Relaxed structures from a DFT study of a regular In-O bond near the interface of amorphous HfO2 on amorphous In3GaZn2O8

They can include metastable forms and reference structures, such as a clean host or a free molecule. Learned potentials proposed many of the starting structures, and made any amorphous part.

A reaction's end (Ga10H2Hf40In30O160Zn20), relaxed in r2SCAN:
262
Lattice="11 0 0 0 11 0 0 0 26.6804" pbc="T T T"
O 4.347 5.737 0.327
In 1.724 9.249 0.264
O 5.069 0.007 0.51
Ga 0.84 4.083 0.742
O 3.474 8.258 0.722
O 10.507 5.391 0.908
In 9.625 1.835 0.951
Zn 5.066 1.874 1.08
O 0.401 7.784 1.126
O 7.003 5.296 1.425
Zn 6.902 7.384 1.421
O 7.415 9.655 1.477
O 8.85 7.338 1.579
In 9.609 9.387 1.79
O 0.58 2.614 1.912
O 0.696 10.214 1.897
In 1.876 0.955 1.987
O 1.94 5.051 1.981
In 4.863 9.504 1.954
In 3.655 6.503 2.107
Zn 7.218 0.418 2.279
In 8.881 5.261 2.337
O 3.568 2.161 2.411
Ga 0.729 6.453 2.406
O 9.23 0.405 2.474
O 6.423 2.273 2.506
Zn 5.923 4.117 2.457
O 9.139 3.196 2.758
O 5.383 7.606 2.755
O 3.126 10.409 2.925
Zn 3.025 3.796 3.297
O 2.112 7.34 3.291
O 4.596 5.019 3.465
O 5.781 10.707 3.535
O 10.503 5.916 3.664
In 1.53 9.249 3.695
Zn 4.243 0.858 3.822
O 10.255 9.085 3.882
Zn 7.744 2.441 3.969
In 10.989 3.388 3.983
O 0.686 1.274 4.246
O 7.881 5.621 4.234
In 9.938 0.125 4.508
In 5.762 6.582 4.66
In 9.232 7.373 4.669
O 1.853 3.94 4.791
O 7.999 0.694 4.938
O 7.276 8.098 4.87
In 6.634 9.946 5.319
O 3.493 1.356 5.472
O 9.775 3.649 5.634
O 7.035 3.102 5.677
O 3.83 6.917 5.666
O 1.84 9.31 5.748
Ga 8.072 4.655 5.855
In 1.531 1.167 6.212
In 2.606 5.266 6.219
O 4.735 9.717 6.318
O 6.306 5.517 6.365
O 10.65 0.05 6.509
O 9.889 7.945 6.548
Ga 3.346 8.476 6.511
Ga 4.25 0.422 6.886
Zn 5.486 3.598 6.885
In 7.622 1.436 6.953
Zn 0.31 9.18 6.966
O 7.453 10.362 7.202
O 5.558 1.577 7.409
O 8.813 5.322 7.44
O 0.993 5.544 7.446
O 3.816 4.251 7.517
In 10.565 3.986 7.659
O 2.72 0.306 7.875
O 0.844 2.268 7.903
Ga 9.134 7.062 7.934
O 9.067 2.33 8.085
Zn 6.34 6.077 8.171
O 2.829 8.101 8.245
In 10.312 0.587 8.558
O 7.527 7.568 8.742
O 6.325 4.091 8.806
O 0.486 9.767 8.843
Zn 1.454 6.734 8.947
In 7.02 9.692 9.095
Zn 2.135 1.933 9.314
O 10.405 7.028 9.278
Zn 5.409 1.312 9.416
In 2.627 9.799 9.503
In 4.307 4.471 9.584
O 4.958 10.381 9.59
O 7.275 1.196 9.713
O 9.051 10.037 9.727
In 8.006 3.36 9.754
O 10.038 4.245 9.793
O 5.263 6.454 9.815
O 3.972 2.438 9.862
O 2.621 5.674 10.206
Ga 10.507 8.806 10.247
O 10.437 1.21 10.515
O 2.296 0.462 10.701
O 1.329 8.041 10.695
Ga 9.789 5.912 10.771
In 7.004 7.078 10.989
In 3.749 7.205 11.097
O 1.659 2.969 11.202
O 7.993 5.264 11.168
O 6.649 9.115 11.169
In 8.54 0.566 11.253
O 9.156 7.667 11.325
In 10.602 3.038 11.591
O 3.535 9.165 11.599
Ga 5.141 10.136 11.563
O 8.49 2.696 11.766
Zn 0.777 0.386 11.858
In 3.532 1.92 11.9
O 4.092 4.152 11.969
In 2.02 4.814 12.081
O 10.796 9.701 12.072
O 5.4 0.9 12.245
O 10.86 5.252 12.167
O 5.405 6.789 12.529
In 1.342 8.356 12.776
Zn 8.036 4.211 12.903
O 10.793 1.507 13.148
In 9.129 8.798 13.097
O 8.078 10.71 13.053
Ga 4.995 5.119 13.227
O 2.585 6.596 13.171
O 2.539 0.925 13.509
O 5.209 9.848 13.675
O 6.37 4.067 13.788
O 1.179 3.93 13.944
O 10.71 7.513 13.868
Zn 5.868 8.041 13.996
O 7.725 7.716 14.086
Hf 6.364 0.405 14.227
H 3.727 2.868 14.239
H 3.288 3.469 14.212
Zn 3.375 10.356 14.315
O 9.18 4.612 14.413
Hf 10.967 5.598 14.374
Zn 9.761 0.707 14.66
Hf 1.16 2.017 14.682
O 2.23 8.765 14.672
O 4.354 5.358 14.977
O 5.234 1.899 15.134
Hf 3.141 7.007 15.348
O 8.075 0.443 15.412
O 0.468 10.942 15.378
Zn 8.296 6.716 15.569
O 10.417 2.422 15.653
O 4.896 7.995 15.684
Hf 5.821 3.906 15.776
O 1.495 5.913 15.826
O 5.864 10.745 16.19
O 2.416 2.314 16.253
O 10.008 5.958 16.259
O 3.121 10.701 16.273
O 7.482 2.821 16.391
Hf 9.26 3.869 16.429
O 6.946 5.461 16.381
Hf 1.36 9.743 16.665
Hf 4.34 1.177 16.869
O 7.651 7.943 17.058
Hf 5.824 8.937 17.212
Hf 7.796 0.927 17.331
O 4.618 3.41 17.323
O 2.509 7.829 17.292
O 10.809 8.294 17.375
O 0.148 4.11 17.589
Hf 0.658 6.42 17.655
O 9.489 10.691 17.666
Hf 2.033 3.312 17.914
O 9.251 2.088 18.249
O 8.634 4.66 18.214
O 5.949 1.284 18.32
Hf 7.086 6.03 18.348
Hf 9.053 8.815 18.339
O 5.31 7.396 18.441
O 4.494 9.921 18.525
O 7.237 10.035 18.535
O 1.299 10.678 18.471
O 3.373 1.88 18.689
O 2.192 5.189 18.719
O 0.905 2.143 19.134
Hf 10.494 0.57 19.232
O 5.974 4.818 19.321
Hf 5.237 3.005 19.44
Hf 10.059 3.686 19.432
Hf 3.6 8.157 19.361
O 10.686 5.877 19.502
O 8.352 7.197 19.497
O 1.488 7.726 19.743
O 10.018 9.492 20.002
Hf 5.914 10.71 20.047
Hf 2.509 0.672 20.098
O 6.827 2.449 20.504
Hf 1.532 5.785 20.639
O 4.526 1.043 20.736
O 9.83 1.948 20.707
O 8.719 4.507 20.73
O 3.627 6.593 20.657
O 2.726 9.707 20.737
O 5.099 9.051 20.917
O 0.643 0.186 21.01
O 0.489 4 21.042
O 4.284 3.697 21.132
Hf 9.301 6.351 21.142
Hf 0.708 9.076 21.197
O 7.345 10.677 21.398
O 2.303 1.929 21.72
O 0.106 6.984 21.886
Hf 7.498 3.485 21.995
Hf 0.32 2.148 22.083
O 8.038 7.617 22.096
Hf 4.4 5.498 22.21
O 6.415 5.205 22.377
O 2.264 5.639 22.535
Hf 4.155 2.153 22.65
Hf 3.914 9.134 22.59
Hf 8.213 9.531 22.67
O 1.97 8.564 22.825
O 10.228 9.403 22.801
O 4.193 0.034 23.116
O 8.859 5.366 23.084
O 6.195 2.363 23.254
O 8.907 2.61 23.277
O 4.81 7.366 23.275
O 4.04 4.057 23.62
O 0.609 0.674 23.727
O 0.445 3.253 23.815
Hf 7.261 6.59 23.802
Hf 1.355 6.867 23.826
O 7.273 8.652 24.267
O 8.62 10.921 24.258
Hf 9.733 4.204 24.54
O 3.221 1.842 24.56
Hf 7.529 1.706 24.679
Hf 10.513 10.25 24.695
O 6.136 0.19 24.919
O 10.934 5.908 24.905
O 3.752 9.198 24.858
O 5.761 5.788 24.998
O 2.807 6.301 25.052
O 0.587 8.502 25.242
Hf 4.129 0.12 25.259
Hf 1.18 1.894 25.271
O 8.054 3.509 25.492
O 8.403 6.271 25.493
Hf 3.869 4.309 25.593
Hf 4.49 7.378 25.59
Hf 7.282 9.894 26.079
O 10.846 0.569 26.204
O 10.606 3.124 26.197
O 9.29 9.15 26.219
O 5.303 3.14 26.345
O 2.177 3.509 26.284
Zn 6.766 4.683 26.302
Hf 10.031 7.112 26.353
O 2.387 0.309 26.506
O 7.931 0.963 26.641
O 6.043 8.289 26.559

A reaction's end (Ga10H2Hf40In30O160Zn20), relaxed in r2SCAN:
262
Lattice="11 0 0 0 11 0 0 0 26.6804" pbc="T T T"
O 4.348 5.739 0.326
In 1.724 9.251 0.261
O 5.067 0.01 0.505
Ga 0.839 4.085 0.739
O 3.474 8.259 0.721
In 9.624 1.837 0.948
O 10.509 5.395 0.908
Zn 5.071 1.876 1.078
O 0.401 7.788 1.126
O 7.005 5.3 1.422
Zn 6.905 7.387 1.415
O 7.417 9.659 1.474
O 8.852 7.342 1.578
In 9.613 9.392 1.79
O 0.585 2.615 1.908
In 4.866 9.508 1.949
O 0.702 10.216 1.896
In 1.881 0.957 1.984
O 1.942 5.055 1.976
In 3.658 6.508 2.106
Zn 7.225 0.424 2.27
In 8.884 5.266 2.336
O 3.573 2.161 2.408
Ga 0.733 6.457 2.403
O 9.238 0.409 2.474
O 6.431 2.28 2.498
Zn 5.926 4.122 2.455
O 9.145 3.201 2.753
O 5.387 7.611 2.751
O 3.132 10.412 2.924
Zn 3.029 3.798 3.285
O 2.115 7.341 3.293
O 4.599 5.023 3.463
O 5.787 10.716 3.525
O 10.508 5.923 3.663
In 1.537 9.254 3.696
Zn 4.245 0.86 3.824
O 10.264 9.095 3.883
Zn 7.753 2.444 3.961
In 10.996 3.386 3.976
O 7.888 5.627 4.229
O 0.704 1.278 4.25
In 9.953 0.135 4.515
In 5.775 6.59 4.65
In 9.243 7.381 4.667
O 1.859 3.942 4.78
O 8.013 0.707 4.932
O 7.288 8.106 4.861
In 6.646 9.958 5.301
O 3.518 1.364 5.48
O 9.787 3.654 5.628
O 7.049 3.107 5.67
O 3.843 6.925 5.659
O 1.859 9.322 5.745
Ga 8.087 4.661 5.847
In 1.556 1.186 6.222
In 2.608 5.281 6.192
O 4.754 9.728 6.319
O 6.313 5.523 6.353
O 10.675 0.068 6.516
O 9.915 7.955 6.54
Ga 3.364 8.485 6.506
Ga 4.277 0.433 6.9
Zn 5.498 3.603 6.854
In 7.637 1.448 6.957
Zn 0.331 9.193 6.965
O 7.483 10.373 7.171
O 5.574 1.597 7.432
O 8.829 5.335 7.428
O 1.003 5.552 7.429
O 3.808 4.223 7.474
In 10.58 3.992 7.652
O 2.746 0.334 7.887
O 0.872 2.286 7.92
Ga 9.167 7.07 7.928
O 9.09 2.341 8.082
Zn 6.371 6.11 8.148
O 2.842 8.099 8.236
In 10.348 0.599 8.571
O 7.558 7.59 8.722
O 6.341 4.118 8.777
O 0.518 9.767 8.844
Zn 1.466 6.731 8.941
In 7.054 9.729 9.062
O 10.43 7.033 9.279
Zn 2.168 2.009 9.351
Zn 5.409 1.353 9.455
In 4.323 4.511 9.505
In 2.655 9.807 9.484
O 4.982 10.397 9.557
O 7.291 1.188 9.678
In 8.013 3.375 9.736
O 9.085 10.044 9.712
O 10.043 4.258 9.785
O 5.273 6.508 9.783
O 4.006 2.497 9.991
O 2.621 5.66 10.193
Ga 10.531 8.811 10.245
O 10.441 1.202 10.533
O 2.254 0.46 10.679
O 1.358 8.037 10.707
Ga 9.809 5.915 10.777
In 7.031 7.111 10.944
In 3.742 7.209 11.077
O 6.738 9.158 11.136
In 8.526 0.564 11.248
O 1.669 2.994 11.189
O 8 5.285 11.159
O 9.18 7.667 11.325
Ga 5.198 10.098 11.518
In 10.61 3.042 11.57
O 3.574 9.182 11.552
O 8.478 2.704 11.739
Zn 0.752 0.363 11.911
O 4.351 4.603 11.859
In 3.465 1.65 11.971
In 2.066 4.792 12.106
O 10.808 9.676 12.082
O 5.493 0.828 12.198
O 10.886 5.242 12.169
H 4.334 3.685 12.274
O 5.471 7.009 12.533
In 1.343 8.329 12.79
Zn 8.049 4.211 12.883
In 9.149 8.789 13.103
O 8.119 10.719 13.074
O 10.745 1.544 13.153
H 3.821 2.886 13.194
O 2.629 6.596 13.16
Ga 5.14 5.414 13.34
O 2.326 0.664 13.514
O 5.176 9.878 13.704
O 6.386 4.177 13.788
O 1.231 3.907 13.941
O 10.717 7.471 13.867
O 7.76 7.739 14.137
Zn 5.935 8.159 14.069
Hf 6.353 0.424 14.213
O 9.197 4.568 14.405
Hf 10.973 5.557 14.37
Zn 3.363 10.278 14.379
Zn 9.724 0.704 14.644
Hf 1.145 1.993 14.67
O 2.181 8.719 14.72
O 4.327 5.345 14.997
O 5.213 1.919 15.1
O 8.046 0.446 15.424
Hf 3.119 7.002 15.4
O 0.387 10.911 15.423
Zn 8.301 6.712 15.606
O 10.437 2.415 15.668
O 4.88 7.998 15.698
Hf 5.798 3.887 15.763
O 1.487 5.881 15.839
O 2.449 2.345 16.193
O 5.83 10.752 16.191
O 9.999 5.937 16.254
O 3.078 10.704 16.303
O 7.464 2.817 16.38
Hf 9.249 3.85 16.43
O 6.922 5.457 16.38
Hf 1.311 9.732 16.676
Hf 4.321 1.185 16.845
O 7.628 7.941 17.074
Hf 5.805 8.945 17.234
Hf 7.771 0.924 17.337
O 4.614 3.416 17.328
O 2.494 7.8 17.317
O 10.782 8.274 17.389
O 0.131 4.11 17.59
Hf 0.634 6.398 17.661
O 9.457 10.684 17.685
Hf 2.017 3.307 17.882
O 9.233 2.091 18.239
O 8.62 4.657 18.209
O 5.923 1.283 18.314
Hf 7.064 6.019 18.348
O 5.29 7.389 18.444
Hf 9.03 8.806 18.356
O 4.474 9.912 18.541
O 7.21 10.033 18.546
O 1.268 10.664 18.485
O 3.345 1.871 18.663
O 2.176 5.163 18.723
O 0.885 2.14 19.114
Hf 10.474 0.569 19.234
O 5.962 4.81 19.335
Hf 5.214 3 19.436
Hf 10.046 3.682 19.431
Hf 3.581 8.15 19.369
O 10.673 5.868 19.506
O 8.333 7.183 19.501
O 1.474 7.716 19.755
O 9.996 9.481 20.018
Hf 2.487 0.671 20.089
Hf 5.894 10.714 20.058
O 6.807 2.433 20.498
Hf 1.522 5.773 20.644
O 4.5 1.05 20.726
O 9.812 1.946 20.703
O 8.704 4.501 20.729
O 3.616 6.582 20.657
O 2.71 9.708 20.74
O 5.087 9.051 20.926
O 0.624 0.186 21.01
O 0.472 3.991 21.045
O 4.268 3.695 21.134
Hf 9.289 6.345 21.146
Hf 0.695 9.072 21.2
O 7.33 10.678 21.404
O 2.285 1.927 21.715
O 0.096 6.976 21.89
Hf 7.481 3.475 21.985
Hf 0.301 2.143 22.085
O 8.027 7.616 22.095
Hf 4.395 5.496 22.212
O 6.409 5.2 22.377
O 2.256 5.632 22.538
Hf 4.138 2.154 22.647
Hf 3.902 9.135 22.594
Hf 8.206 9.529 22.669
O 1.958 8.561 22.828
O 10.221 9.398 22.806
O 4.186 0.036 23.112
O 8.856 5.369 23.084
O 6.182 2.358 23.249
O 8.896 2.609 23.269
O 4.798 7.365 23.276
O 4.034 4.056 23.621
O 0.601 0.672 23.728
O 0.434 3.25 23.815
Hf 7.258 6.588 23.802
Hf 1.348 6.863 23.827
O 7.269 8.65 24.267
O 8.615 10.921 24.256
Hf 9.725 4.204 24.538
O 3.209 1.841 24.555
Hf 7.52 1.706 24.675
Hf 10.506 10.248 24.696
O 6.132 0.188 24.915
O 10.929 5.905 24.906
O 3.745 9.2 24.858
O 5.757 5.789 24.996
O 2.802 6.302 25.054
O 0.582 8.5 25.243
Hf 4.125 0.123 25.256
Hf 1.173 1.894 25.27
O 8.047 3.509 25.487
O 8.401 6.271 25.493
Hf 3.865 4.311 25.593
Hf 4.487 7.379 25.588
Hf 7.279 9.895 26.077
O 10.842 0.569 26.205
O 10.601 3.127 26.197
O 9.287 9.152 26.218
O 5.3 3.139 26.339
O 2.173 3.509 26.28
Zn 6.762 4.684 26.301
Hf 10.029 7.113 26.353
O 2.384 0.311 26.504
O 7.926 0.966 26.639
O 6.039 8.292 26.559

A reaction's end (Ga10H2Hf40In30O160Zn20), relaxed in r2SCAN:
262
Lattice="11 0 0 0 11 0 0 0 26.6804" pbc="T T T"
O 4.346 5.737 0.328
In 1.723 9.249 0.266
O 5.068 0.007 0.512
Ga 0.839 4.083 0.744
O 3.474 8.258 0.723
O 10.506 5.392 0.91
In 9.624 1.836 0.953
Zn 5.066 1.874 1.082
O 0.4 7.784 1.128
O 7.002 5.296 1.427
Zn 6.901 7.385 1.423
O 7.413 9.656 1.479
O 8.848 7.338 1.58
In 9.608 9.387 1.792
O 0.579 2.614 1.914
O 0.695 10.214 1.899
In 1.875 0.956 1.989
O 1.939 5.052 1.983
In 4.861 9.505 1.957
In 3.654 6.503 2.109
Zn 7.216 0.418 2.281
In 8.88 5.261 2.34
O 3.566 2.161 2.413
Ga 0.728 6.454 2.408
O 9.229 0.405 2.476
O 6.422 2.273 2.508
Zn 5.921 4.117 2.458
O 9.137 3.197 2.761
O 5.382 7.607 2.757
O 3.124 10.41 2.927
Zn 3.023 3.797 3.299
O 2.111 7.341 3.293
O 4.595 5.019 3.467
O 5.78 10.708 3.537
O 10.502 5.917 3.666
In 1.529 9.25 3.698
Zn 4.242 0.859 3.824
O 10.254 9.085 3.884
Zn 7.743 2.442 3.971
In 10.987 3.388 3.985
O 0.684 1.274 4.249
O 7.88 5.621 4.236
In 9.937 0.126 4.51
In 5.761 6.582 4.662
In 9.23 7.373 4.671
O 1.852 3.941 4.793
O 7.997 0.695 4.94
O 7.275 8.098 4.872
In 6.632 9.947 5.321
O 3.491 1.356 5.474
O 9.774 3.649 5.637
O 7.033 3.102 5.679
O 3.829 6.917 5.668
O 1.838 9.31 5.75
Ga 8.071 4.655 5.858
In 1.53 1.167 6.214
In 2.605 5.266 6.221
O 4.734 9.718 6.321
O 6.305 5.518 6.367
O 10.648 0.051 6.511
Ga 3.345 8.476 6.514
O 9.887 7.945 6.55
Ga 4.248 0.423 6.888
Zn 5.484 3.599 6.887
In 7.621 1.437 6.955
Zn 0.308 9.18 6.968
O 7.452 10.363 7.205
O 5.558 1.578 7.411
O 8.812 5.322 7.443
O 0.992 5.544 7.449
O 3.814 4.251 7.52
In 10.564 3.986 7.661
O 2.719 0.307 7.878
O 0.842 2.268 7.906
Ga 9.133 7.062 7.937
O 9.065 2.331 8.088
Zn 6.339 6.078 8.173
O 2.828 8.101 8.248
In 10.31 0.587 8.561
O 7.526 7.568 8.745
O 6.324 4.091 8.809
O 0.485 9.767 8.846
Zn 1.453 6.734 8.949
In 7.019 9.693 9.098
Zn 2.134 1.933 9.317
O 10.403 7.028 9.28
Zn 5.408 1.313 9.418
In 2.626 9.8 9.505
In 4.306 4.471 9.586
O 4.957 10.381 9.592
O 7.274 1.197 9.716
O 9.05 10.037 9.73
In 8.005 3.36 9.757
O 10.037 4.245 9.796
O 5.262 6.454 9.817
O 3.971 2.438 9.865
O 2.62 5.675 10.208
Ga 10.506 8.806 10.249
O 10.436 1.211 10.517
O 2.295 0.463 10.704
O 1.328 8.041 10.698
Ga 9.788 5.912 10.773
In 7.003 7.079 10.991
In 3.748 7.206 11.098
O 1.657 2.97 11.205
O 7.992 5.265 11.171
O 6.648 9.115 11.172
In 8.538 0.566 11.255
O 9.155 7.667 11.328
In 10.601 3.039 11.593
O 3.534 9.165 11.602
Ga 5.14 10.136 11.566
O 8.489 2.697 11.769
Zn 0.776 0.386 11.86
In 3.531 1.92 11.903
O 4.091 4.153 11.972
In 2.019 4.815 12.083
O 10.796 9.702 12.075
O 5.4 0.9 12.249
O 10.86 5.252 12.17
O 5.404 6.789 12.532
In 1.341 8.357 12.779
Zn 8.035 4.212 12.906
In 9.128 8.798 13.099
O 8.078 10.711 13.056
O 10.792 1.508 13.151
Ga 4.994 5.119 13.229
O 2.583 6.596 13.175
O 2.539 0.925 13.512
O 5.208 9.848 13.677
O 6.37 4.068 13.791
O 1.178 3.931 13.946
O 10.709 7.514 13.871
Zn 5.867 8.041 13.998
O 7.724 7.717 14.089
Hf 6.363 0.406 14.229
H 3.726 2.87 14.242
H 3.285 3.469 14.214
Zn 3.374 10.356 14.318
O 9.18 4.613 14.415
Hf 10.966 5.599 14.376
Zn 9.759 0.707 14.661
Hf 1.159 2.017 14.684
O 2.229 8.766 14.675
O 4.354 5.358 14.979
O 5.234 1.9 15.137
O 8.074 0.444 15.415
Hf 3.14 7.007 15.351
O 0.467 10.942 15.381
Zn 8.296 6.717 15.571
O 10.416 2.423 15.655
O 4.895 7.996 15.687
Hf 5.82 3.907 15.778
O 1.495 5.913 15.829
O 5.863 10.746 16.193
O 2.416 2.314 16.255
O 10.007 5.959 16.261
O 3.12 10.702 16.276
O 7.481 2.822 16.393
Hf 9.259 3.87 16.431
O 6.945 5.462 16.383
Hf 1.359 9.744 16.667
Hf 4.339 1.177 16.871
O 7.65 7.943 17.06
Hf 5.823 8.937 17.214
Hf 7.795 0.927 17.333
O 4.617 3.41 17.326
O 2.508 7.83 17.294
O 10.808 8.294 17.377
O 0.147 4.111 17.59
Hf 0.657 6.421 17.657
O 9.488 10.692 17.668
Hf 2.032 3.313 17.916
O 8.633 4.66 18.216
O 5.948 1.284 18.322
O 9.25 2.088 18.251
Hf 9.052 8.815 18.341
Hf 7.086 6.03 18.35
O 5.309 7.396 18.443
O 4.493 9.922 18.527
O 7.235 10.035 18.537
O 1.298 10.679 18.473
O 3.372 1.88 18.691
O 2.19 5.189 18.721
O 0.904 2.144 19.136
Hf 10.493 0.571 19.235
O 5.972 4.818 19.322
Hf 5.237 3.005 19.442
Hf 10.058 3.686 19.434
Hf 3.599 8.157 19.363
O 10.685 5.878 19.504
O 8.351 7.197 19.499
O 1.486 7.726 19.745
O 10.018 9.492 20.004
Hf 5.913 10.71 20.049
Hf 2.507 0.673 20.1
O 6.827 2.45 20.507
Hf 1.531 5.785 20.641
O 4.525 1.044 20.738
O 9.829 1.948 20.709
O 8.717 4.507 20.731
O 3.626 6.593 20.659
O 2.725 9.707 20.738
O 5.098 9.052 20.919
O 0.643 0.186 21.012
O 0.488 4 21.044
O 4.282 3.697 21.134
Hf 9.3 6.351 21.144
Hf 0.707 9.077 21.199
O 7.345 10.677 21.399
O 2.302 1.93 21.722
O 0.105 6.985 21.887
Hf 7.497 3.487 21.998
Hf 0.318 2.149 22.086
O 8.037 7.618 22.098
Hf 4.399 5.498 22.213
O 6.413 5.206 22.378
O 2.263 5.639 22.538
Hf 3.913 9.134 22.593
Hf 4.154 2.154 22.652
Hf 8.213 9.531 22.672
O 1.968 8.564 22.827
O 10.228 9.403 22.803
O 4.192 0.035 23.117
O 8.857 5.364 23.085
O 6.193 2.364 23.255
O 8.906 2.61 23.279
O 4.809 7.366 23.277
O 4.039 4.057 23.622
O 0.608 0.674 23.729
O 0.443 3.254 23.817
Hf 7.259 6.59 23.803
Hf 1.354 6.867 23.828
O 7.272 8.652 24.268
O 8.62 10.922 24.259
Hf 9.731 4.205 24.543
O 3.219 1.842 24.561
Hf 7.528 1.706 24.681
Hf 10.512 10.251 24.697
O 6.135 0.191 24.921
O 10.932 5.909 24.906
O 3.751 9.198 24.859
O 5.76 5.788 25
O 2.806 6.302 25.053
O 0.586 8.503 25.244
Hf 4.128 0.12 25.261
Hf 1.179 1.894 25.273
O 8.052 3.509 25.494
O 8.403 6.27 25.494
Hf 3.868 4.309 25.595
Hf 4.489 7.378 25.592
Hf 7.28 9.894 26.081
O 10.845 0.57 26.206
O 10.605 3.124 26.199
O 9.288 9.151 26.22
O 5.302 3.14 26.347
O 2.175 3.509 26.286
Zn 6.765 4.684 26.304
Hf 10.03 7.112 26.355
O 2.385 0.31 26.508
O 7.929 0.963 26.643
O 6.043 8.288 26.56
